Relaxed structures from a DFT study of S on N's site at the threading screw (c-type) dislocation in GaN (P63mc)

They can include metastable forms and reference structures, such as a clean host or a free molecule. Learned potentials proposed many of the starting structures, and made any amorphous part.

The defect in the dipole's cell (Ga336N335S, charge +1), relaxed in r2SCAN:
672
Lattice="17.5781 -19.2567 2.5678 20.6375 19.2567 -2.5087 0 0 10.3674" pbc="T T T"
N 15.397 13.281 -1.381
N 16.972 10.527 -1.335
N 23.313 10.569 -1.31
N 24.898 13.332 -1.298
N 20.142 10.551 -1.244
N 18.555 13.308 -1.185
N 21.726 13.325 -1.163
N 23.298 16.094 -0.994
Ga 13.749 8.692 -0.911
Ga 26.519 8.739 -0.9
N 20.128 16.081 -0.946
Ga 15.354 11.435 -0.79
Ga 15.341 5.946 -0.657
Ga 24.906 6.011 -0.692
Ga 16.942 8.696 -0.681
Ga 23.323 8.738 -0.674
Ga 24.926 11.482 -0.739
Ga 20.133 8.717 -0.599
Ga 18.54 11.454 -0.616
Ga 21.732 11.473 -0.6
Ga 16.948 14.196 -0.563
Ga 18.537 5.962 -0.51
Ga 21.725 5.983 -0.517
Ga 20.135 14.21 -0.458
Ga 23.326 14.224 -0.513
N 4.251 3.241 -0.253
Ga 16.947 3.213 -0.327
Ga 20.134 3.228 -0.279
Ga 23.311 3.253 -0.348
Ga 18.538 16.951 -0.234
Ga 21.715 16.965 -0.225
Ga 12.196 0.462 0.018
Ga 15.379 0.467 -0.009
Ga 18.558 0.471 0.005
Ga 21.721 0.487 0.016
Ga 24.868 0.522 -0.018
N 32.811 3.211 0
N 7.497 3.23 0.057
N 9.265 0.388 0.231
Ga 2.637 2.288 0.229
Ga 23.375 -2.266 0.396
Ga 5.83 2.286 0.351
Ga 34.467 2.261 0.383
N 28.272 -3.153 0.536
Ga 13.823 -2.283 0.478
N 9.053 5.948 0.504
N 31.242 5.981 0.458
Ga 26.572 -2.228 0.64
Ga 31.261 2.239 0.645
N 29.6 3.248 0.615
N 10.62 8.7 0.702
N 29.658 8.736 0.723
Ga 24.976 -5.024 0.798
N 8.948 -3.144 0.77
N 10.74 3.213 0.807
Ga 32.877 5.023 0.839
N 7.431 -5.922 0.911
Ga 12.243 -5.021 0.902
Ga 10.634 -2.242 0.933
Ga 9.052 2.384 0.871
Ga 7.394 5.029 0.873
N 28.063 5.977 0.913
N 12.221 5.943 0.974
N 13.792 8.694 1.044
Ga 10.652 -7.765 1.132
Ga 26.566 -7.789 1.094
N 26.483 8.739 1.056
Ga 28.15 -5.012 1.214
N 31.434 -3.213 1.171
Ga 8.985 7.773 1.155
N 15.393 11.433 1.162
N 24.898 11.501 1.216
N 5.816 -3.162 1.31
N 26.456 3.222 1.305
Ga 29.729 5.066 1.292
N 15.37 5.919 1.3
N 24.884 5.977 1.262
N 16.963 8.684 1.273
N 23.306 8.731 1.279
N 18.553 11.462 1.338
Ga 9.064 -4.981 1.356
N 13.798 3.136 1.437
Ga 10.582 5.021 1.392
N 18.548 5.933 1.445
N 21.724 5.95 1.438
N 20.136 8.707 1.354
N 21.723 11.484 1.353
N 16.978 14.219 1.391
N 23.31 14.255 1.442
Ga 7.479 -7.764 1.488
Ga 29.739 -7.801 1.46
N 34.543 -3.182 1.528
Ga 12.162 7.781 1.542
Ga 28.115 7.82 1.531
N 20.139 14.237 1.495
Ga 29.812 -2.329 1.599
N 16.968 3.165 1.63
N 23.326 3.183 1.61
Ga 31.35 -5.078 1.705
N 7.164 -0.37 1.658
S 28.32 0.238 1.713
N 20.146 3.181 1.677
Ga 13.758 10.528 1.656
Ga 26.523 10.575 1.706
N 18.552 16.991 1.719
N 21.717 17.003 1.729
Ga 5.879 -5.027 1.778
N 4.169 -0.389 1.802
Ga 28.131 2.505 1.788
Ga 26.507 5.105 1.8
Ga 15.346 7.778 1.842
Ga 24.922 7.831 1.838
Ga 7.399 -2.251 1.883
N 1.035 -0.41 1.852
N 32.936 -0.394 1.875
N 36.094 -0.418 1.923
N 15.408 0.395 1.946
Ga 13.749 5.025 1.869
Ga 16.954 10.52 1.897
Ga 23.332 10.568 1.921
Ga 15.378 13.241 1.855
Ga 24.931 13.323 1.931
N 29.835 -0.382 1.984
N 12.248 0.29 1.973
N 18.576 0.419 1.961
N 21.747 0.429 1.973
N 24.934 0.403 1.963
Ga 18.543 7.789 1.997
Ga 21.735 7.809 1.996
Ga 20.142 10.547 1.987
Ga 18.549 13.282 2.045
Ga 12.226 2.219 2.052
Ga 16.945 5.04 2.097
Ga 23.328 5.067 2.076
Ga 21.737 13.304 2.067
N 18.613 -16.023 2.248
Ga 4.255 -2.278 2.184
Ga 32.945 -2.31 2.172
N 2.623 2.352 2.185
Ga 20.138 5.053 2.16
Ga 23.328 16.059 2.234
N 15.399 -16.03 2.302
N 17.011 -2.337 2.277
N 20.199 -2.328 2.265
Ga 8.806 0.343 2.306
Ga 15.375 2.287 2.316
Ga 24.925 2.317 2.28
N 34.451 2.338 2.343
N 5.807 2.381 2.3
Ga 20.137 16.04 2.283
N 13.834 -2.361 2.43
N 23.394 -2.33 2.357
Ga 18.554 2.301 2.397
Ga 21.737 2.314 2.396
N 17.002 -13.291 2.498
N 20.213 -13.287 2.508
N 18.609 -5.074 2.486
N 21.805 -5.07 2.542
N 13.793 -13.292 2.646
N 18.608 -10.551 2.604
N 17.009 -7.815 2.627
N 20.21 -7.811 2.619
N 15.417 -5.081 2.58
N 26.595 -2.406 2.629
Ga 2.611 0.463 2.587
Ga 5.721 0.475 2.581
N 31.242 2.396 2.627
N 23.426 -13.291 2.691
N 15.404 -10.554 2.678
N 21.814 -10.552 2.685
Ga 16.994 -0.454 2.699
Ga 20.157 -0.448 2.706
Ga 23.306 -0.44 2.739
Ga 34.529 0.438 2.692
Ga 31.492 0.535 2.736
Ga 37.676 0.453 2.667
Ga 17.021 -16.974 2.799
N 13.813 -7.814 2.788
N 23.408 -7.815 2.762
N 24.994 -5.087 2.753
Ga 13.84 -0.46 2.75
N 8.966 2.27 2.827
N 7.423 5.06 2.826
N 32.848 5.078 2.795
N 25.016 -10.555 2.921
N 12.204 -10.532 2.9
N 12.232 -5.09 2.854
N 10.678 -2.421 2.893
Ga 26.32 -0.565 2.9
N 26.601 -7.807 3.05
Ga 18.604 -3.205 2.98
Ga 21.78 -3.2 3.024
Ga 4.206 3.213 2.974
Ga 15.421 -14.227 3.12
Ga 18.609 -14.222 3.057
Ga 21.795 -14.222 3.146
N 10.61 -7.769 3.089
Ga 15.438 -3.211 3.064
Ga 10.716 -0.535 3.104
N 9.031 7.766 3.112
Ga 17.016 -11.473 3.233
Ga 20.2 -11.47 3.239
Ga 17.022 -5.964 3.202
Ga 20.198 -5.959 3.186
N 28.196 -5.074 3.17
Ga 24.948 -3.229 3.213
Ga 32.885 3.203 3.215
Ga 15.429 -8.721 3.337
Ga 18.61 -8.717 3.256
Ga 21.79 -8.718 3.327
Ga 23.371 -5.967 3.323
N 9.01 -4.989 3.316
Ga 7.379 3.179 3.27
N 29.639 5.037 3.254
Ga 13.83 -11.468 3.38
Ga 23.383 -11.472 3.405
N 7.434 -7.751 3.446
N 29.785 -7.805 3.416
Ga 13.852 -5.973 3.379
Ga 12.3 -3.24 3.36
N 10.627 4.97 3.354
Ga 24.971 -8.721 3.547
N 29.912 -2.509 3.541
N 12.204 7.751 3.5
N 28.069 7.801 3.487
Ga 12.241 -8.699 3.562
Ga 26.55 -5.969 3.627
N 13.79 10.526 3.612
Ga 10.657 -11.451 3.669
Ga 10.655 -5.93 3.719
N 31.419 -5.104 3.653
N 5.845 -4.978 3.736
Ga 8.979 5.922 3.729
Ga 31.297 5.954 3.688
N 26.488 10.569 3.662
Ga 28.176 -3.261 3.756
N 7.43 -2.169 3.842
N 27.951 2.305 3.751
N 13.795 4.985 3.827
N 26.453 5.062 3.751
N 15.376 7.762 3.798
N 24.892 7.813 3.791
N 16.968 10.532 3.85
N 15.382 13.296 3.806
Ga 9.065 -8.687 3.891
Ga 28.149 -8.723 3.881
Ga 29.646 3.219 3.871
N 18.553 7.779 3.949
N 21.724 7.797 3.949
Ga 10.571 8.693 3.93
N 20.14 10.553 3.94
N 23.312 10.568 3.874
N 24.897 13.332 3.886
Ga 9.08 -3.163 3.975
N 12.241 2.175 3.997
Ga 10.564 3.135 3.999
N 23.302 5.042 4.028
Ga 29.704 8.727 3.95
N 18.549 13.312 3.999
N 21.723 13.326 4.021
Ga 29.749 -5.983 4.055
Ga 7.479 -5.925 4.139
N 32.988 -2.279 4.12
N 4.257 -2.231 4.139
N 16.965 5.011 4.051
N 20.137 5.027 4.113
Ga 28.105 5.982 4.14
Ga 29.808 -0.717 4.21
N 24.869 2.282 4.228
Ga 12.152 5.928 4.202
N 20.12 16.084 4.239
N 23.295 16.094 4.19
N 15.381 2.246 4.27
N 21.723 2.275 4.349
Ga 13.749 8.693 4.273
Ga 26.52 8.736 4.285
Ga 31.404 -3.332 4.427
N 18.555 2.264 4.35
Ga 15.348 11.444 4.393
Ga 24.926 11.481 4.445
Ga 5.899 -3.173 4.535
N 2.65 0.503 4.539
N 5.852 0.537 4.513
Ga 26.49 3.279 4.547
Ga 15.341 5.947 4.527
Ga 24.91 6.003 4.496
Ga 16.94 8.699 4.503
Ga 23.324 8.736 4.51
N 34.512 0.479 4.646
N 37.682 0.492 4.621
Ga 20.133 8.718 4.584
Ga 18.538 11.457 4.568
Ga 21.731 11.473 4.584
Ga 16.94 14.202 4.621
N 13.774 -0.51 4.706
N 16.972 -0.492 4.654
N 20.149 -0.485 4.659
N 23.302 -0.48 4.69
N 31.352 0.402 4.67
Ga 13.74 3.198 4.66
Ga 18.537 5.963 4.674
Ga 21.726 5.983 4.667
Ga 20.131 14.212 4.726
Ga 23.324 14.224 4.671
N 17.01 -16.917 4.756
Ga 34.536 -3.24 4.756
N 26.379 -0.486 4.795
Ga 23.313 3.252 4.834
N 18.595 -3.229 4.934
Ga 7.509 -0.402 4.898
Ga 28.008 0.515 4.857
N 4.252 3.242 4.931
Ga 16.947 3.213 4.857
Ga 20.135 3.227 4.906
Ga 18.526 16.954 4.95
N 18.605 -14.175 5.011
N 15.39 -3.233 5.02
N 21.798 -3.226 4.98
Ga 4.263 -0.448 5.037
Ga 21.711 16.965 4.959
N 15.406 -14.181 5.075
N 21.803 -14.166 5.099
N 20.208 -5.967 5.14
Ga 1.067 -0.461 5.082
Ga 32.936 -0.521 5.108
N 10.465 -0.406 5.084
N 17.005 -11.444 5.187
N 20.208 -11.44 5.192
N 18.608 -8.706 5.209
N 17.003 -5.969 5.156
N 24.999 -3.234 5.171
Ga 36.106 -0.478 5.153
Ga 12.196 0.462 5.202
Ga 15.379 0.467 5.175
Ga 18.556 0.471 5.19
Ga 21.719 0.485 5.204
Ga 24.842 0.534 5.205
N 7.498 3.231 5.241
N 32.817 3.211 5.178
N 13.804 -11.444 5.334
N 15.403 -8.706 5.291
N 21.812 -8.708 5.281
N 13.795 -5.963 5.335
N 23.412 -5.972 5.28
N 12.166 -3.206 5.323
N 23.411 -11.45 5.359
N 9.265 0.389 5.415
Ga 2.638 2.289 5.413
Ga 15.426 -16.058 5.529
Ga 18.608 -16.049 5.476
N 12.199 -8.7 5.518
N 25.015 -8.72 5.504
Ga 17.001 -2.285 5.507
Ga 20.184 -2.281 5.495
Ga 5.831 2.287 5.535
N 10.609 -11.459 5.626
N 26.616 -5.96 5.587
Ga 23.366 -2.269 5.583
Ga 34.47 2.261 5.565
N 31.235 5.968 5.645
Ga 17.015 -13.302 5.728
Ga 20.196 -13.297 5.738
N 10.59 -5.933 5.678
Ga 18.605 -5.038 5.716
N 28.239 -3.18 5.708
Ga 13.822 -2.283 5.662
N 9.053 5.95 5.688
Ga 18.607 -10.546 5.835
N 9.02 -8.696 5.847
N 28.197 -8.729 5.838
Ga 20.2 -7.792 5.849
Ga 15.423 -5.039 5.811
Ga 21.789 -5.036 5.772
Ga 26.543 -2.283 5.839
Ga 31.272 2.252 5.835
N 29.596 3.211 5.812
Ga 13.837 -13.3 5.872
Ga 23.378 -13.304 5.918
Ga 15.425 -10.547 5.908
Ga 21.791 -10.548 5.916
Ga 17.016 -7.793 5.858
N 10.62 8.703 5.886
N 29.657 8.733 5.906
Ga 13.833 -7.789 6.019
Ga 23.384 -7.797 5.994
N 29.788 -5.957 6.012
Ga 24.966 -5.037 5.99
N 8.947 -3.144 5.954
N 10.741 3.213 5.991
Ga 32.877 5.022 6.025
Ga 24.977 -10.559 6.15
Ga 12.242 -10.54 6.128
N 7.43 -5.923 6.095
Ga 12.242 -5.021 6.086
Ga 10.633 -2.242 6.117
Ga 9.052 2.384 6.055
Ga 7.394 5.03 6.057
N 28.065 5.968 6.094
N 12.221 5.944 6.158
N 13.792 8.695 6.228
N 26.485 8.735 6.24
Ga 10.651 -7.766 6.316
Ga 26.564 -7.793 6.278
Ga 8.985 7.776 6.338
N 15.392 11.436 6.345
Ga 28.146 -5.017 6.401
N 31.378 -3.175 6.359
N 24.897 5.963 6.449
N 24.899 11.499 6.4
Ga 9.063 -4.981 6.54
N 5.815 -3.162 6.494
N 26.488 3.183 6.5
Ga 29.717 5.038 6.475
N 15.37 5.919 6.483
N 16.963 8.685 6.456
N 20.136 8.708 6.537
N 23.31 8.726 6.463
N 18.553 11.463 6.521
N 21.724 11.482 6.537
Ga 29.738 -7.8 6.644
N 13.799 3.136 6.621
Ga 10.582 5.022 6.576
N 18.549 5.933 6.629
N 21.725 5.951 6.621
N 16.978 14.223 6.574
N 23.31 14.254 6.625
Ga 7.478 -7.765 6.673
N 34.523 -3.174 6.713
Ga 29.732 -2.231 6.75
Ga 12.162 7.783 6.725
Ga 28.115 7.812 6.713
N 20.139 14.237 6.679
N 7.163 -0.37 6.842
N 16.969 3.165 6.814
N 23.325 3.188 6.791
Ga 13.758 10.529 6.84
Ga 31.33 -5.051 6.887
N 28.263 0.362 6.87
N 20.148 3.18 6.861
Ga 26.524 10.572 6.89
N 18.552 16.993 6.902
N 21.717 17.003 6.912
Ga 5.878 -5.028 6.962
N 1.029 -0.409 7.036
N 4.167 -0.389 6.986
Ga 28.136 2.313 6.957
Ga 26.525 5.071 6.977
Ga 15.346 7.779 7.026
Ga 24.927 7.821 7.02
Ga 15.378 13.246 7.034
Ga 7.398 -2.251 7.067
N 32.894 -0.384 7.069
N 36.076 -0.414 7.109
N 15.409 0.395 7.13
N 18.581 0.419 7.145
Ga 13.749 5.025 7.053
Ga 16.954 10.521 7.08
Ga 23.334 10.565 7.104
Ga 24.932 13.322 7.114
N 29.56 -0.283 7.163
N 12.249 0.29 7.157
N 21.761 0.427 7.16
N 24.943 0.427 7.15
Ga 12.227 2.219 7.236
Ga 18.543 7.789 7.18
Ga 21.736 7.809 7.179
Ga 20.142 10.547 7.17
Ga 18.549 13.283 7.228
Ga 16.946 5.04 7.281
Ga 20.14 5.053 7.343
Ga 23.33 5.068 7.259
Ga 21.738 13.303 7.25
N 18.614 -16.022 7.432
Ga 4.253 -2.278 7.368
Ga 32.913 -2.304 7.355
N 2.622 2.352 7.369
Ga 23.328 16.059 7.417
N 15.402 -16.03 7.486
N 17.013 -2.337 7.461
N 20.203 -2.327 7.45
N 23.406 -2.32 7.542
Ga 8.805 0.343 7.49
Ga 15.376 2.287 7.5
Ga 24.929 2.33 7.46
N 34.447 2.341 7.525
N 5.807 2.381 7.483
Ga 20.137 16.04 7.466
N 13.835 -2.362 7.613
Ga 18.556 2.3 7.58
Ga 21.741 2.313 7.579
N 17.003 -13.29 7.682
N 20.214 -13.285 7.692
N 18.611 -5.073 7.67
N 21.809 -5.065 7.726
N 13.792 -13.293 7.829
N 18.608 -10.55 7.788
N 17.01 -7.814 7.811
N 20.212 -7.809 7.803
N 15.417 -5.081 7.764
N 26.634 -2.356 7.807
Ga 2.608 0.463 7.771
Ga 5.72 0.475 7.765
N 31.238 2.425 7.822
N 23.427 -13.289 7.875
N 15.403 -10.554 7.862
N 21.816 -10.548 7.87
N 23.412 -7.804 7.948
N 25.005 -5.054 7.945
Ga 13.841 -0.46 7.934
Ga 16.997 -0.454 7.883
Ga 26.524 -0.452 7.894
Ga 20.167 -0.446 7.889
Ga 23.342 -0.432 7.927
Ga 34.501 0.442 7.88
Ga 31.39 0.545 7.868
Ga 37.667 0.453 7.851
Ga 17.023 -16.974 7.984
N 13.813 -7.816 7.972
N 12.231 -5.091 8.038
N 8.966 2.27 8.011
N 7.423 5.061 8.01
N 32.851 5.08 7.981
N 25.017 -10.551 8.106
N 12.202 -10.536 8.084
N 10.678 -2.421 8.076
Ga 18.61 -14.221 8.241
N 26.603 -7.797 8.234
Ga 15.439 -3.211 8.248
Ga 18.608 -3.204 8.163
Ga 21.791 -3.194 8.207
Ga 4.206 3.213 8.157
Ga 15.422 -14.227 8.304
Ga 21.795 -14.22 8.33
N 10.61 -7.77 8.273
Ga 10.716 -0.535 8.287
N 9.031 7.767 8.296
Ga 17.017 -11.472 8.417
Ga 20.201 -11.468 8.423
Ga 18.611 -8.715 8.439
Ga 17.024 -5.963 8.386
Ga 20.202 -5.956 8.37
N 28.202 -5.058 8.361
Ga 24.984 -3.177 8.396
Ga 32.888 3.204 8.407
N 29.641 5.058 8.434
Ga 15.429 -8.721 8.521
Ga 21.793 -8.712 8.511
Ga 23.382 -5.95 8.507
N 9.01 -4.99 8.5
Ga 12.3 -3.24 8.543
Ga 7.379 3.179 8.453
N 10.627 4.97 8.537
Ga 13.829 -11.469 8.563
Ga 23.384 -11.47 8.589
N 7.434 -7.752 8.63
N 29.786 -7.801 8.6
Ga 13.852 -5.974 8.562
Ga 12.24 -8.701 8.745
Ga 24.973 -8.715 8.731
N 29.929 -2.473 8.701
N 12.203 7.751 8.683
N 28.069 7.807 8.67
Ga 26.554 -5.956 8.809
N 31.417 -5.092 8.836
N 13.791 10.525 8.796
N 26.488 10.571 8.845
Ga 10.654 -11.459 8.852
Ga 10.655 -5.931 8.903
N 5.846 -4.978 8.92
Ga 28.195 -3.236 8.931
N 27.953 2.349 8.913
N 26.453 5.075 8.931
Ga 8.979 5.923 8.912
Ga 31.301 5.963 8.867
N 7.43 -2.17 9.026
Ga 29.661 3.246 9.026
N 13.795 4.985 9.01
N 15.377 7.762 8.981
N 24.892 7.818 8.973
Ga 9.065 -8.689 9.075
Ga 28.149 -8.719 9.064
N 18.554 7.777 9.133
N 21.724 7.797 9.132
Ga 10.571 8.694 9.114
Ga 29.705 8.73 9.133
Ga 29.752 -5.978 9.239
Ga 9.081 -3.163 9.158
N 12.241 2.175 9.181
Ga 10.564 3.135 9.183
N 16.965 5.011 9.235
N 23.301 5.044 9.212
Ga 7.479 -5.927 9.322
N 32.991 -2.271 9.302
N 4.257 -2.231 9.323
Ga 29.753 -0.681 9.29
N 20.137 5.027 9.296
Ga 28.106 5.991 9.323
N 24.867 2.294 9.412
Ga 12.152 5.928 9.385
N 15.381 2.246 9.454
N 18.555 2.264 9.534
N 21.723 2.277 9.532
Ga 31.406 -3.316 9.598
Ga 5.899 -3.174 9.719
N 2.649 0.503 9.723
N 5.851 0.537 9.697
Ga 26.473 3.305 9.717
N 16.973 -0.492 9.837
N 20.151 -0.484 9.842
N 31.321 0.408 9.828
N 34.504 0.482 9.83
N 37.679 0.492 9.804
Ga 27.982 0.618 9.804
Ga 13.74 3.198 9.844
N 17.008 -16.917 9.94
Ga 34.536 -3.236 9.939
N 13.775 -0.51 9.889
N 23.305 -0.475 9.879
N 26.395 -0.447 9.864
N 18.598 -3.228 10.118
Ga 7.509 -0.402 10.081
N 18.605 -14.175 10.195
N 15.392 -3.233 10.204
N 21.805 -3.223 10.164
Ga 4.263 -0.448 10.22
N 15.406 -14.181 10.259
N 21.803 -14.166 10.283
N 17.005 -5.968 10.34
N 20.211 -5.965 10.324
Ga 1.065 -0.461 10.264
Ga 32.911 -0.508 10.272
Ga 36.1 -0.477 10.333
N 10.465 -0.406 10.267
N 17.006 -11.443 10.37
N 20.209 -11.439 10.376
N 18.609 -8.705 10.392
N 25.027 -3.207 10.357
N 13.805 -11.442 10.518
N 23.412 -11.448 10.543
N 15.405 -8.705 10.474
N 21.815 -8.705 10.465
N 13.796 -5.962 10.518
N 23.419 -5.963 10.462
N 12.166 -3.205 10.506
Ga 15.424 -16.059 10.712
Ga 18.607 -16.049 10.66
N 12.2 -8.697 10.701
N 25.017 -8.716 10.687
Ga 17.003 -2.285 10.69
Ga 20.188 -2.28 10.676
N 10.611 -11.452 10.808
N 26.623 -5.953 10.769
Ga 17.015 -13.302 10.911
Ga 20.196 -13.296 10.921
N 10.591 -5.932 10.862
Ga 18.607 -5.037 10.899
Ga 18.608 -10.546 11.018
N 9.021 -8.693 11.03
N 28.198 -8.728 11.022
Ga 17.018 -7.792 11.042
Ga 20.202 -7.791 11.033
Ga 15.424 -5.038 10.995
Ga 21.792 -5.033 10.955
Ga 13.839 -13.298 11.056
Ga 23.378 -13.303 11.102
Ga 15.426 -10.546 11.092
Ga 21.793 -10.546 11.099
Ga 13.834 -7.788 11.203
Ga 23.387 -7.792 11.176
N 29.794 -5.956 11.196
Ga 24.978 -10.557 11.333
Ga 12.244 -10.537 11.311
